Relaxed structures from a DFT study of these cases:
- a 2-atom Mg cluster on Si(111), with one H on each top Si atom
- a single Mg adatom on Si(111), with one H on each top Si atom
- a 3-atom Mg cluster on Si(111), with one H on each top Si atom
- a 4-atom Mg cluster on Si(111), with one H on each top Si atom
- a 5-atom Mg cluster on Si(111), with one H on each top Si atom
- a 6-atom Mg cluster on Si(111), with one H on each top Si atom

They can include metastable forms and reference structures, such as a clean host or a free molecule. Learned potentials proposed many of the starting structures, and made any amorphous part.

A slab (H18Mg4Si54), relaxed in r2SCAN+rVV10 with the first 27 atoms held:
76
Lattice="11.531 0 0 -5.7655 9.9861 0 0 0 28.5" pbc="T T F"
H 1.922 1.11 2
H 5.766 1.11 2
H 9.609 1.11 2
H 0 4.438 2
H 3.844 4.438 2
H 7.687 4.438 2
H -1.922 7.767 2
H 1.922 7.767 2
H 5.766 7.767 2
Si 1.922 1.11 3.496
Si 5.766 1.11 3.496
Si 9.609 1.11 3.496
Si 0 4.438 3.496
Si 3.844 4.438 3.496
Si 7.687 4.438 3.496
Si -1.922 7.767 3.496
Si 1.922 7.767 3.496
Si 5.766 7.767 3.496
Si 0 0 4.28
Si 3.844 0 4.28
Si 7.687 0 4.28
Si -1.922 3.329 4.28
Si 1.922 3.329 4.28
Si 5.766 3.329 4.28
Si -3.844 6.657 4.28
Si 0 6.657 4.28
Si 3.844 6.657 4.28
Si 0 0 6.629
Si 3.844 0.001 6.629
Si 7.688 0 6.628
Si -1.921 3.329 6.627
Si 1.922 3.328 6.628
Si 5.765 3.328 6.629
Si -3.844 6.657 6.628
Si 0 6.655 6.624
Si 3.844 6.657 6.628
Si 0 2.219 7.414
Si 3.843 2.22 7.418
Si 7.69 2.22 7.413
Si -1.921 5.548 7.414
Si 1.921 5.548 7.411
Si 5.766 5.548 7.415
Si -3.843 8.876 7.414
Si 0 8.873 7.407
Si 3.844 8.876 7.415
Si -0.002 2.22 9.765
Si 3.846 2.219 9.771
Si 7.689 2.218 9.762
Si -1.919 5.549 9.765
Si 1.92 5.549 9.761
Si 5.764 5.547 9.766
Si -3.842 8.874 9.766
Si 0.001 8.872 9.753
Si 3.844 8.876 9.767
Si 1.92 1.108 10.521
Si 5.77 1.101 10.511
Si 9.609 1.109 10.529
Si 0.001 4.439 10.527
Si 3.84 4.441 10.525
Si 7.689 4.438 10.52
Si -1.919 7.768 10.527
Si 1.921 7.767 10.524
Si 5.766 7.766 10.528
H 1.924 1.107 12.024
H 5.78 1.082 12.01
H 9.608 1.111 12.026
H 0.003 4.439 12.023
H 3.836 4.449 12.023
H 7.685 4.436 12.022
H -1.915 7.771 12.023
H 1.916 7.768 12.021
H 5.767 7.764 12.025
Mg 3.706 1.438 14.522
Mg 5.956 3.475 14.464
Mg 6.566 0.561 15.054
Mg 5.09 2.248 17.146

A slab (H18Mg4Si54), relaxed in r2SCAN+rVV10 with the first 27 atoms held:
76
Lattice="11.531 0 0 -5.7655 9.9861 0 0 0 28.5" pbc="T T F"
H 1.922 1.11 2
H 5.766 1.11 2
H 9.609 1.11 2
H 0 4.438 2
H 3.844 4.438 2
H 7.687 4.438 2
H -1.922 7.767 2
H 1.922 7.767 2
H 5.766 7.767 2
Si 1.922 1.11 3.496
Si 5.766 1.11 3.496
Si 9.609 1.11 3.496
Si 0 4.438 3.496
Si 3.844 4.438 3.496
Si 7.687 4.438 3.496
Si -1.922 7.767 3.496
Si 1.922 7.767 3.496
Si 5.766 7.767 3.496
Si 0 0 4.28
Si 3.844 0 4.28
Si 7.687 0 4.28
Si -1.922 3.329 4.28
Si 1.922 3.329 4.28
Si 5.766 3.329 4.28
Si -3.844 6.657 4.28
Si 0 6.657 4.28
Si 3.844 6.657 4.28
Si 3.834 0.001 6.628
Si 7.691 0.001 6.622
Si -1.92 3.337 6.62
Si 1.923 3.329 6.633
Si 5.762 3.327 6.631
Si -3.84 6.662 6.633
Si -0.004 6.652 6.627
Si 3.843 6.654 6.632
Si -5.759 9.981 6.631
Si -0.005 2.218 7.398
Si 3.842 2.215 7.43
Si 7.694 2.22 7.393
Si -1.924 5.547 7.424
Si 1.919 5.549 7.423
Si 5.769 5.547 7.415
Si -3.84 8.877 7.443
Si -0.004 8.88 7.38
Si 3.845 8.876 7.408
Si -0.001 2.215 9.743
Si 7.703 2.214 9.738
Si -0.078 8.82 9.718
Si 3.829 2.214 9.791
Si 1.91 5.534 9.781
Si 5.77 5.537 9.768
Si -1.921 5.567 9.773
Si -3.789 8.837 9.804
Si 3.843 8.877 9.761
Si 5.782 1.081 10.447
Si 1.9 1.091 10.523
Si 9.614 1.106 10.517
Si -0.017 4.424 10.529
Si 3.846 4.44 10.54
Si 7.696 4.428 10.522
Si 1.893 7.779 10.478
Si 5.77 7.76 10.516
Si -1.921 7.707 10.729
H 5.859 1.029 11.974
H 9.605 1.114 12.014
H 1.835 1.184 12.034
H -0.01 4.406 12.025
H 3.85 4.444 12.038
H 7.686 4.407 12.019
H 1.818 7.848 11.996
H 5.753 7.75 12.022
Mg -0.332 8.954 12.733
H -2.073 9.769 12.954
Mg -3.145 8.133 13.205
Mg 3.273 1.296 14.141
Mg -1.453 8.912 15.39

A slab (H18Mg4Si54), relaxed in PBEsol with the first 27 atoms held:
76
Lattice="11.531 0 0 -5.7655 9.9861 0 0 0 28.5" pbc="T T F"
H 1.922 1.11 2
H 5.766 1.11 2
H 9.609 1.11 2
H 0 4.438 2
H 3.844 4.438 2
H 7.687 4.438 2
H -1.922 7.767 2
H 1.922 7.767 2
H 5.766 7.767 2
Si 1.922 1.11 3.496
Si 5.766 1.11 3.496
Si 9.609 1.11 3.496
Si 0 4.438 3.496
Si 3.844 4.438 3.496
Si 7.687 4.438 3.496
Si -1.922 7.767 3.496
Si 1.922 7.767 3.496
Si 5.766 7.767 3.496
Si 0 0 4.28
Si 3.844 0 4.28
Si 7.687 0 4.28
Si -1.922 3.329 4.28
Si 1.922 3.329 4.28
Si 5.766 3.329 4.28
Si -3.844 6.657 4.28
Si 0 6.657 4.28
Si 3.844 6.657 4.28
Si 7.691 0.001 6.62
Si 1.923 3.323 6.624
Si 5.765 3.328 6.628
Si 9.608 3.326 6.622
Si -3.843 6.657 6.63
Si -0.002 6.656 6.628
Si 3.845 6.657 6.628
Si -1.925 9.985 6.625
Si 5.762 9.984 6.621
Si -0.002 2.215 7.399
Si 3.845 2.215 7.414
Si 7.687 2.216 7.405
Si -1.923 5.541 7.412
Si 1.921 5.543 7.402
Si 5.766 5.548 7.417
Si -3.85 8.879 7.408
Si 0.003 8.881 7.394
Si 3.843 8.877 7.41
Si -0.004 2.212 9.745
Si 1.92 5.524 9.748
Si 0.001 8.875 9.744
Si 3.844 2.213 9.764
Si 7.683 2.219 9.75
Si -1.925 5.536 9.767
Si 5.763 5.546 9.769
Si -3.858 8.877 9.761
Si 3.838 8.869 9.764
Si 1.916 1.111 10.517
Si 5.768 1.105 10.517
Si 9.604 1.11 10.499
Si -0.002 4.424 10.517
Si 3.843 4.431 10.522
Si 7.681 4.431 10.526
Si 1.912 7.743 10.491
Si -1.924 7.768 10.481
Si 5.757 7.764 10.536
H 1.903 1.092 12.035
H 5.777 1.068 12.035
H 9.592 1.08 12.023
H -0.014 4.418 12.034
H 3.832 4.433 12.029
H 7.703 4.424 12.041
H -1.883 7.826 12.017
H 1.886 7.752 12.017
H 5.755 7.79 12.052
Mg -1.814 6.06 13.589
Mg -0.139 8.698 13.569
Mg -3.288 8.815 13.641
Mg 3.039 9.22 13.743

A slab (H18Mg4Si54), relaxed in rev-vdW-DF2 with the first 27 atoms held:
76
Lattice="11.531 0 0 -5.7655 9.9861 0 0 0 28.5" pbc="T T F"
H 1.922 1.11 2
H 5.766 1.11 2
H 9.609 1.11 2
H 0 4.438 2
H 3.844 4.438 2
H 7.687 4.438 2
H -1.922 7.767 2
H 1.922 7.767 2
H 5.766 7.767 2
Si 1.922 1.11 3.496
Si 5.766 1.11 3.496
Si 9.609 1.11 3.496
Si 0 4.438 3.496
Si 3.844 4.438 3.496
Si 7.687 4.438 3.496
Si -1.922 7.767 3.496
Si 1.922 7.767 3.496
Si 5.766 7.767 3.496
Si 0 0 4.28
Si 3.844 0 4.28
Si 7.687 0 4.28
Si -1.922 3.329 4.28
Si 1.922 3.329 4.28
Si 5.766 3.329 4.28
Si -3.844 6.657 4.28
Si 0 6.657 4.28
Si 3.844 6.657 4.28
Si 3.843 0 6.638
Si 1.922 3.327 6.636
Si 5.765 3.328 6.638
Si 9.608 3.328 6.634
Si -3.843 6.657 6.64
Si -0.002 6.657 6.64
Si 3.844 6.657 6.637
Si -5.766 9.985 6.632
Si 1.921 9.984 6.634
Si -0.002 2.217 7.421
Si 3.844 2.218 7.433
Si 7.687 2.216 7.424
Si -1.923 5.544 7.434
Si 1.921 5.546 7.429
Si 5.765 5.547 7.434
Si -3.846 8.878 7.432
Si -0.001 8.878 7.43
Si 3.844 8.878 7.425
Si -0.002 2.215 9.776
Si 3.844 2.218 9.792
Si 7.686 2.216 9.779
Si -1.925 5.538 9.796
Si 1.922 5.537 9.787
Si 5.763 5.546 9.795
Si -3.851 8.877 9.793
Si -0.002 8.874 9.794
Si 3.843 8.875 9.782
Si 9.607 1.11 10.545
Si -1.927 7.763 10.548
Si 1.923 7.758 10.543
Si 1.917 1.113 10.554
Si 5.767 1.11 10.557
Si 0.002 4.427 10.555
Si 3.843 4.435 10.566
Si 7.68 4.428 10.559
Si 5.759 7.765 10.563
H 1.905 1.109 12.065
H 5.777 1.098 12.069
H 9.603 1.095 12.06
H 0 4.414 12.066
H 3.837 4.435 12.073
H 7.688 4.416 12.07
H -1.939 7.763 12.073
H 1.929 7.774 12.058
H 5.755 7.779 12.073
Mg -0.103 8.691 13.906
Mg -1.826 6.018 14.037
Mg -3.303 8.848 14.031
Mg 3.19 9.153 14.261

A slab (H18Mg4Si54), relaxed in PBEsol with the first 27 atoms held:
76
Lattice="11.531 0 0 -5.7655 9.9861 0 0 0 28.5" pbc="T T F"
H 1.922 1.11 2
H 5.766 1.11 2
H 9.609 1.11 2
H 0 4.438 2
H 3.844 4.438 2
H 7.687 4.438 2
H -1.922 7.767 2
H 1.922 7.767 2
H 5.766 7.767 2
Si 1.922 1.11 3.496
Si 5.766 1.11 3.496
Si 9.609 1.11 3.496
Si 0 4.438 3.496
Si 3.844 4.438 3.496
Si 7.687 4.438 3.496
Si -1.922 7.767 3.496
Si 1.922 7.767 3.496
Si 5.766 7.767 3.496
Si 0 0 4.28
Si 3.844 0 4.28
Si 7.687 0 4.28
Si -1.922 3.329 4.28
Si 1.922 3.329 4.28
Si 5.766 3.329 4.28
Si -3.844 6.657 4.28
Si 0 6.657 4.28
Si 3.844 6.657 4.28
Si 0 0.002 6.626
Si 3.844 0 6.627
Si 7.688 0 6.626
Si -1.92 3.328 6.627
Si 1.921 3.328 6.626
Si 5.766 3.329 6.626
Si -3.844 6.658 6.624
Si -0.001 6.657 6.626
Si 3.847 6.659 6.62
Si 0 2.218 7.416
Si 3.844 2.22 7.408
Si 7.689 2.22 7.408
Si -1.924 5.548 7.407
Si 5.766 5.548 7.407
Si 1.927 5.551 7.396
Si -3.844 8.877 7.408
Si 0 8.877 7.408
Si 3.845 8.876 7.405
Si 1.929 5.553 9.738
Si -0.003 2.225 9.767
Si 3.847 2.223 9.757
Si 7.69 2.216 9.757
Si 5.762 5.55 9.756
Si -1.919 5.551 9.753
Si -3.843 8.873 9.757
Si 0 8.876 9.757
Si 3.844 8.874 9.753
Si 1.924 1.109 10.504
Si 5.766 1.109 10.514
Si 9.609 1.104 10.518
Si 3.84 4.441 10.514
Si 7.687 4.44 10.501
Si 0.01 4.452 10.501
Si -1.921 7.767 10.517
Si 1.922 7.766 10.51
Si 5.764 7.768 10.513
H 1.899 1.128 12.029
H 5.768 1.112 12.022
H 9.613 1.108 12.032
H 3.832 4.443 12.021
H 7.715 4.423 12.025
H 0.03 4.476 12.026
H -1.918 7.761 12.026
H 1.917 7.753 12.019
H 5.764 7.769 12.021
Mg 0.425 2.275 13.924
Mg 9.28 3.678 13.969
Mg 0.265 5.203 14.687
Mg -0.807 3.091 16.63

A slab (H18Mg4Si54), relaxed in rev-vdW-DF2 with the first 27 atoms held:
76
Lattice="11.531 0 0 -5.7655 9.9861 0 0 0 28.5" pbc="T T F"
H 1.922 1.11 2
H 5.766 1.11 2
H 9.609 1.11 2
H 0 4.438 2
H 3.844 4.438 2
H 7.687 4.438 2
H -1.922 7.767 2
H 1.922 7.767 2
H 5.766 7.767 2
Si 1.922 1.11 3.496
Si 5.766 1.11 3.496
Si 9.609 1.11 3.496
Si 0 4.438 3.496
Si 3.844 4.438 3.496
Si 7.687 4.438 3.496
Si -1.922 7.767 3.496
Si 1.922 7.767 3.496
Si 5.766 7.767 3.496
Si 0 0 4.28
Si 3.844 0 4.28
Si 7.687 0 4.28
Si -1.922 3.329 4.28
Si 1.922 3.329 4.28
Si 5.766 3.329 4.28
Si -3.844 6.657 4.28
Si 0 6.657 4.28
Si 3.844 6.657 4.28
Si 0 0 6.637
Si 3.844 0 6.638
Si 7.687 -0.001 6.637
Si -1.921 3.328 6.638
Si 1.922 3.328 6.638
Si 5.766 3.329 6.637
Si 0 6.658 6.637
Si 3.845 6.658 6.633
Si 7.686 6.657 6.635
Si 0 2.218 7.432
Si 3.845 2.22 7.431
Si 7.687 2.219 7.43
Si -1.924 5.549 7.428
Si 1.925 5.549 7.424
Si 5.764 5.549 7.429
Si -3.844 8.875 7.429
Si 0 8.876 7.433
Si 3.844 8.875 7.428
Si -0.001 2.219 9.79
Si 3.846 2.221 9.79
Si 7.688 2.217 9.789
Si 5.762 5.55 9.788
Si -1.922 5.55 9.785
Si 1.926 5.551 9.78
Si -3.843 8.873 9.788
Si 0 8.876 9.794
Si 3.844 8.873 9.786
Si 1.925 1.107 10.547
Si 0.004 4.444 10.54
Si 7.685 4.44 10.546
Si 5.766 1.11 10.561
Si 9.608 1.104 10.555
Si 3.842 4.439 10.56
Si -1.922 7.766 10.562
Si 1.923 7.766 10.558
Si 5.765 7.767 10.559
H 1.912 1.117 12.061
H 5.766 1.114 12.069
H 9.608 1.101 12.063
H 3.841 4.441 12.067
H 7.701 4.432 12.06
H 0.015 4.458 12.052
H -1.926 7.764 12.069
H 1.924 7.761 12.066
H 5.765 7.767 12.066
Mg 0.495 2.319 14.339
Mg 9.283 3.732 14.365
Mg 0.329 5.358 14.859
Mg -0.679 3.36 17.043

A slab (H18Mg5Si54), relaxed in r2SCAN+rVV10 with the first 27 atoms held:
77
Lattice="11.531 0 0 -5.7655 9.9861 0 0 0 28.5" pbc="T T F"
H 1.922 1.11 2
H 5.766 1.11 2
H 9.609 1.11 2
H 0 4.438 2
H 3.844 4.438 2
H 7.687 4.438 2
H -1.922 7.767 2
H 1.922 7.767 2
H 5.766 7.767 2
Si 1.922 1.11 3.496
Si 5.766 1.11 3.496
Si 9.609 1.11 3.496
Si 0 4.438 3.496
Si 3.844 4.438 3.496
Si 7.687 4.438 3.496
Si -1.922 7.767 3.496
Si 1.922 7.767 3.496
Si 5.766 7.767 3.496
Si 0 0 4.28
Si 3.844 0 4.28
Si 7.687 0 4.28
Si -1.922 3.329 4.28
Si 1.922 3.329 4.28
Si 5.766 3.329 4.28
Si -3.844 6.657 4.28
Si 0 6.657 4.28
Si 3.844 6.657 4.28
Si 3.84 0.002 6.638
Si 7.684 0.007 6.633
Si 11.527 -0.001 6.629
Si 1.92 3.333 6.629
Si 5.766 3.33 6.637
Si 9.601 3.333 6.63
Si -0.008 6.657 6.633
Si 3.843 6.658 6.638
Si 7.686 6.656 6.637
Si -0.008 2.224 7.402
Si 3.837 2.225 7.427
Si 7.684 2.225 7.439
Si -1.929 5.547 7.439
Si 5.765 5.548 7.437
Si 1.913 5.553 7.421
Si -3.852 8.879 7.427
Si -0.001 8.877 7.417
Si 3.835 8.882 7.421
Si -0.023 2.233 9.75
Si 3.82 2.239 9.788
Si 7.675 2.232 9.805
Si -1.939 5.552 9.805
Si 1.906 5.555 9.775
Si 5.752 5.556 9.797
Si -3.872 8.887 9.788
Si -0.011 8.883 9.775
Si 3.829 8.887 9.775
Si 1.887 1.13 10.532
Si 5.738 1.116 10.531
Si 9.604 1.119 10.547
Si -0.01 4.439 10.547
Si -1.941 7.787 10.531
Si 1.91 7.774 10.541
Si 3.822 4.461 10.562
Si 7.666 4.45 10.592
Si 5.735 7.774 10.562
H 1.855 1.148 12.039
H 9.642 1.127 12.047
H 0.001 4.402 12.047
H 1.905 7.777 12.046
H 5.678 1.137 12.058
H 7.687 4.439 12.106
H 3.802 4.475 12.061
H -1.988 7.829 12.058
H 5.713 7.785 12.061
Mg -0.095 8.931 13.703
Mg 4.108 1.717 13.841
Mg -3.276 8.907 13.84
Mg 7.182 1.812 13.886
Mg -1.829 6.193 13.888

A slab (H18Mg5Si54), relaxed in r2SCAN+rVV10 with the first 27 atoms held:
77
Lattice="11.531 0 0 -5.7655 9.9861 0 0 0 28.5" pbc="T T F"
H 1.922 1.11 2
H 5.766 1.11 2
H 9.609 1.11 2
H 0 4.438 2
H 3.844 4.438 2
H 7.687 4.438 2
H -1.922 7.767 2
H 1.922 7.767 2
H 5.766 7.767 2
Si 1.922 1.11 3.496
Si 5.766 1.11 3.496
Si 9.609 1.11 3.496
Si 0 4.438 3.496
Si 3.844 4.438 3.496
Si 7.687 4.438 3.496
Si -1.922 7.767 3.496
Si 1.922 7.767 3.496
Si 5.766 7.767 3.496
Si 0 0 4.28
Si 3.844 0 4.28
Si 7.687 0 4.28
Si -1.922 3.329 4.28
Si 1.922 3.329 4.28
Si 5.766 3.329 4.28
Si -3.844 6.657 4.28
Si 0 6.657 4.28
Si 3.844 6.657 4.28
Si -0.002 0.002 6.633
Si 3.842 0.002 6.634
Si 7.685 0.003 6.633
Si 1.92 3.332 6.632
Si 5.763 3.331 6.634
Si 9.604 3.33 6.635
Si -3.846 6.661 6.634
Si -0.001 6.658 6.632
Si 3.84 6.659 6.628
Si -0.004 2.224 7.425
Si 3.839 2.224 7.426
Si 7.68 2.222 7.434
Si -1.925 5.552 7.425
Si 1.919 5.551 7.428
Si 5.758 5.553 7.422
Si -3.848 8.881 7.429
Si -0.003 8.879 7.425
Si 3.839 8.877 7.421
Si -0.005 2.225 9.779
Si 3.83 2.23 9.782
Si 7.687 2.231 9.795
Si -1.927 5.558 9.78
Si 1.919 5.556 9.785
Si 5.755 5.56 9.773
Si -3.853 8.882 9.786
Si -0.006 8.875 9.78
Si 3.839 8.877 9.772
Si 5.752 1.114 10.527
Si 9.608 1.107 10.54
Si -0.008 4.447 10.545
Si 7.675 4.46 10.542
Si 1.911 1.116 10.555
Si 3.839 4.449 10.555
Si -1.933 7.776 10.555
Si 1.917 7.777 10.555
Si 5.755 7.775 10.556
H 5.759 1.119 12.043
H 9.628 1.075 12.04
H -0.017 4.445 12.047
H 7.655 4.499 12.042
H 1.909 1.123 12.052
H 3.842 4.448 12.052
H -1.93 7.777 12.051
H 1.916 7.783 12.051
H 5.747 7.773 12.052
Mg 7.139 1.901 14.072
Mg -1.837 3.377 14.41
Mg 9.716 0.194 14.995
Mg 6.948 4.976 15.007
Mg 8.172 2.494 16.846

A slab (H18Mg5Si54), relaxed in r2SCAN+rVV10 with the first 27 atoms held:
77
Lattice="11.531 0 0 -5.7655 9.9861 0 0 0 28.5" pbc="T T F"
H 1.922 1.11 2
H 5.766 1.11 2
H 9.609 1.11 2
H 0 4.438 2
H 3.844 4.438 2
H 7.687 4.438 2
H -1.922 7.767 2
H 1.922 7.767 2
H 5.766 7.767 2
Si 1.922 1.11 3.496
Si 5.766 1.11 3.496
Si 9.609 1.11 3.496
Si 0 4.438 3.496
Si 3.844 4.438 3.496
Si 7.687 4.438 3.496
Si -1.922 7.767 3.496
Si 1.922 7.767 3.496
Si 5.766 7.767 3.496
Si 0 0 4.28
Si 3.844 0 4.28
Si 7.687 0 4.28
Si -1.922 3.329 4.28
Si 1.922 3.329 4.28
Si 5.766 3.329 4.28
Si -3.844 6.657 4.28
Si 0 6.657 4.28
Si 3.844 6.657 4.28
Si 3.84 0.001 6.632
Si 7.682 0.001 6.635
Si 11.528 0.001 6.633
Si 1.919 3.33 6.626
Si 5.763 3.332 6.634
Si 9.606 3.33 6.633
Si -0.003 6.659 6.632
Si 3.842 6.659 6.633
Si 7.685 6.659 6.634
Si -0.003 2.223 7.422
Si 3.836 2.224 7.419
Si 7.682 2.223 7.428
Si 1.917 5.548 7.418
Si -1.926 5.551 7.427
Si 5.761 5.552 7.431
Si -3.849 8.88 7.428
Si -0.008 8.878 7.43
Si 3.838 8.88 7.428
Si 0.002 2.23 9.777
Si 3.832 2.231 9.77
Si 7.674 2.23 9.784
Si 1.917 5.547 9.769
Si -1.929 5.552 9.783
Si 5.756 5.553 9.788
Si -3.854 8.883 9.784
Si -0.007 8.883 9.788
Si 3.835 8.875 9.784
Si 5.746 1.123 10.54
Si 9.605 1.12 10.521
Si -1.934 7.773 10.547
Si 1.91 7.761 10.54
Si 1.917 1.118 10.551
Si -0.007 4.449 10.551
Si 3.832 4.444 10.555
Si 7.677 4.449 10.558
Si 5.757 7.773 10.558
H 1.917 1.123 12.048
H 9.592 1.116 12.038
H 5.718 1.154 12.041
H -0.004 4.449 12.047
H 1.92 7.724 12.04
H 3.823 4.441 12.051
H 7.68 4.449 12.055
H -1.931 7.777 12.05
H 5.753 7.78 12.055
Mg 8.3 0.363 14.072
Mg -0.021 8.883 14.4
Mg 5.715 2.079 14.991
Mg 2.706 7.272 15.013
Mg 1.496 9.754 16.843

A slab (H18Mg5Si54), relaxed in r2SCAN+rVV10 with the first 27 atoms held:
77
Lattice="11.531 0 0 -5.7655 9.9861 0 0 0 28.5" pbc="T T F"
H 1.922 1.11 2
H 5.766 1.11 2
H 9.609 1.11 2
H 0 4.438 2
H 3.844 4.438 2
H 7.687 4.438 2
H -1.922 7.767 2
H 1.922 7.767 2
H 5.766 7.767 2
Si 1.922 1.11 3.496
Si 5.766 1.11 3.496
Si 9.609 1.11 3.496
Si 0 4.438 3.496
Si 3.844 4.438 3.496
Si 7.687 4.438 3.496
Si -1.922 7.767 3.496
Si 1.922 7.767 3.496
Si 5.766 7.767 3.496
Si 0 0 4.28
Si 3.844 0 4.28
Si 7.687 0 4.28
Si -1.922 3.329 4.28
Si 1.922 3.329 4.28
Si 5.766 3.329 4.28
Si -3.844 6.657 4.28
Si 0 6.657 4.28
Si 3.844 6.657 4.28
Si 1.931 3.32 6.618
Si 5.759 3.329 6.631
Si 9.596 3.337 6.627
Si -3.847 6.664 6.631
Si 0 6.665 6.632
Si 3.848 6.655 6.636
Si -5.753 9.982 6.618
Si -1.911 9.98 6.635
Si 1.915 9.982 6.632
Si -0.005 2.222 7.364
Si 3.845 2.212 7.423
Si 7.679 2.216 7.412
Si 1.917 5.535 7.398
Si 5.77 5.545 7.431
Si -1.923 5.558 7.412
Si -3.837 8.88 7.423
Si 3.852 8.887 7.398
Si 0.007 8.873 7.456
Si 0.009 2.214 9.702
Si 1.933 5.522 9.749
Si 3.871 8.88 9.749
Si 3.891 2.186 9.776
Si 7.61 2.196 9.766
Si 5.764 5.549 9.793
Si -1.941 5.627 9.766
Si -3.791 8.852 9.776
Si -0.038 8.899 9.822
Si 9.599 1.139 10.447
Si -0.03 4.433 10.447
Si 1.94 7.756 10.445
Si 1.922 1.109 10.485
Si 3.845 4.408 10.527
Si 7.704 4.429 10.511
Si 5.793 7.781 10.527
Si 5.752 1.085 10.748
Si -1.907 7.792 10.748
H 2.147 7.635 11.942
H 1.842 1.155 11.985
H 9.62 1.194 11.978
H -0.067 4.387 11.978
H 3.818 4.421 12.028
H 7.74 4.408 12.019
H 5.768 7.799 12.028
Mg 7.569 1.13 12.953
Mg -1.045 6.198 12.958
Mg 0.808 8.409 13.275
Mg 4.837 1.103 13.355
Mg -2.382 8.582 13.353
H 6.258 2.166 13.907
H -2.597 6.821 13.908

A slab (H18Mg5Si54), relaxed in r2SCAN+rVV10 with the first 27 atoms held:
77
Lattice="11.531 0 0 -5.7655 9.9861 0 0 0 28.5" pbc="T T F"
H 1.922 1.11 2
H 5.766 1.11 2
H 9.609 1.11 2
H 0 4.438 2
H 3.844 4.438 2
H 7.687 4.438 2
H -1.922 7.767 2
H 1.922 7.767 2
H 5.766 7.767 2
Si 1.922 1.11 3.496
Si 5.766 1.11 3.496
Si 9.609 1.11 3.496
Si 0 4.438 3.496
Si 3.844 4.438 3.496
Si 7.687 4.438 3.496
Si -1.922 7.767 3.496
Si 1.922 7.767 3.496
Si 5.766 7.767 3.496
Si 0 0 4.28
Si 3.844 0 4.28
Si 7.687 0 4.28
Si -1.922 3.329 4.28
Si 1.922 3.329 4.28
Si 5.766 3.329 4.28
Si -3.844 6.657 4.28
Si 0 6.657 4.28
Si 3.844 6.657 4.28
Si -1.917 3.328 6.629
Si 1.914 3.327 6.62
Si 5.781 3.331 6.627
Si -3.841 6.662 6.632
Si -0.005 6.655 6.636
Si 3.844 6.666 6.634
Si -1.938 9.983 6.616
Si 1.928 9.982 6.63
Si 5.755 9.98 6.635
Si 0.001 2.215 7.415
Si 3.848 2.223 7.365
Si 7.699 2.213 7.417
Si -1.926 5.544 7.431
Si 1.927 5.542 7.41
Si 5.766 5.551 7.409
Si -3.852 8.878 7.427
Si -0.012 8.889 7.386
Si 3.837 8.875 7.457
Si 3.843 2.202 9.704
Si -0.031 8.884 9.729
Si -0.046 2.186 9.765
Si 7.762 2.184 9.772
Si -1.919 5.545 9.793
Si 1.911 5.533 9.768
Si 5.792 5.615 9.762
Si -3.895 8.847 9.783
Si 3.886 8.896 9.824
Si 3.875 4.426 10.439
Si 1.899 7.776 10.45
Si 1.92 1.11 10.48
Si 5.778 1.127 10.464
Si 0 4.405 10.528
Si 7.676 4.416 10.512
Si -1.942 7.779 10.523
Si 9.631 1.085 10.747
Si 5.751 7.774 10.741
H 1.665 7.729 11.947
H 1.982 1.174 11.982
H 5.75 1.163 11.983
H 0.021 4.407 12.03
H 3.915 4.372 11.976
H 7.646 4.389 12.022
H -1.91 7.798 12.024
Mg 4.735 6.177 12.882
Mg 8.002 1.286 13.107
Mg 10.762 1.057 13.29
Mg 3.022 8.483 13.325
Mg 6.235 8.428 13.368
H 9.468 2.219 13.936
H 6.291 6.638 13.891

A slab (H18Mg5Si54), relaxed in r2SCAN+rVV10 with the first 27 atoms held:
77
Lattice="11.531 0 0 -5.7655 9.9861 0 0 0 28.5" pbc="T T F"
H 1.922 1.11 2
H 5.766 1.11 2
H 9.609 1.11 2
H 0 4.438 2
H 3.844 4.438 2
H 7.687 4.438 2
H -1.922 7.767 2
H 1.922 7.767 2
H 5.766 7.767 2
Si 1.922 1.11 3.496
Si 5.766 1.11 3.496
Si 9.609 1.11 3.496
Si 0 4.438 3.496
Si 3.844 4.438 3.496
Si 7.687 4.438 3.496
Si -1.922 7.767 3.496
Si 1.922 7.767 3.496
Si 5.766 7.767 3.496
Si 0 0 4.28
Si 3.844 0 4.28
Si 7.687 0 4.28
Si -1.922 3.329 4.28
Si 1.922 3.329 4.28
Si 5.766 3.329 4.28
Si -3.844 6.657 4.28
Si 0 6.657 4.28
Si 3.844 6.657 4.28
Si 3.845 0 6.628
Si 7.69 0 6.626
Si -1.922 3.327 6.628
Si 1.923 3.331 6.625
Si 5.768 3.329 6.626
Si -3.842 6.658 6.627
Si 0.003 6.656 6.625
Si 3.843 6.656 6.622
Si -5.763 9.985 6.627
Si 0.004 2.22 7.407
Si 3.846 2.22 7.408
Si 7.687 2.217 7.415
Si -1.918 5.548 7.407
Si 1.925 5.548 7.413
Si 5.764 5.549 7.404
Si -3.841 8.876 7.414
Si 0.003 8.875 7.408
Si 3.846 8.872 7.404
Si 5.765 5.554 9.748
Si 3.852 8.868 9.748
Si 0.009 2.219 9.755
Si 3.841 2.226 9.757
Si 7.702 2.224 9.768
Si 1.93 5.55 9.764
Si -1.915 5.551 9.755
Si -3.84 8.875 9.765
Si 0.007 8.866 9.757
Si 1.927 1.108 10.525
Si 5.767 1.107 10.485
Si 9.626 1.098 10.505
Si 0.006 4.438 10.515
Si 3.854 4.441 10.525
Si 7.689 4.452 10.505
Si -1.917 7.766 10.525
Si 1.933 7.768 10.525
Si 5.77 7.766 10.527
H 1.929 1.116 12.021
H 5.776 1.112 12.007
H 9.651 1.062 12.006
H -0.003 4.432 12.018
H 3.862 4.438 12.022
H 7.671 4.489 12.006
H -1.909 7.762 12.021
H 1.935 7.777 12.022
H 5.764 7.761 12.024
Mg 7.081 1.865 13.907
Mg -1.901 3.335 14.31
Mg 9.605 0.191 14.867
Mg 6.898 4.884 14.876
Mg 8.07 2.432 16.698
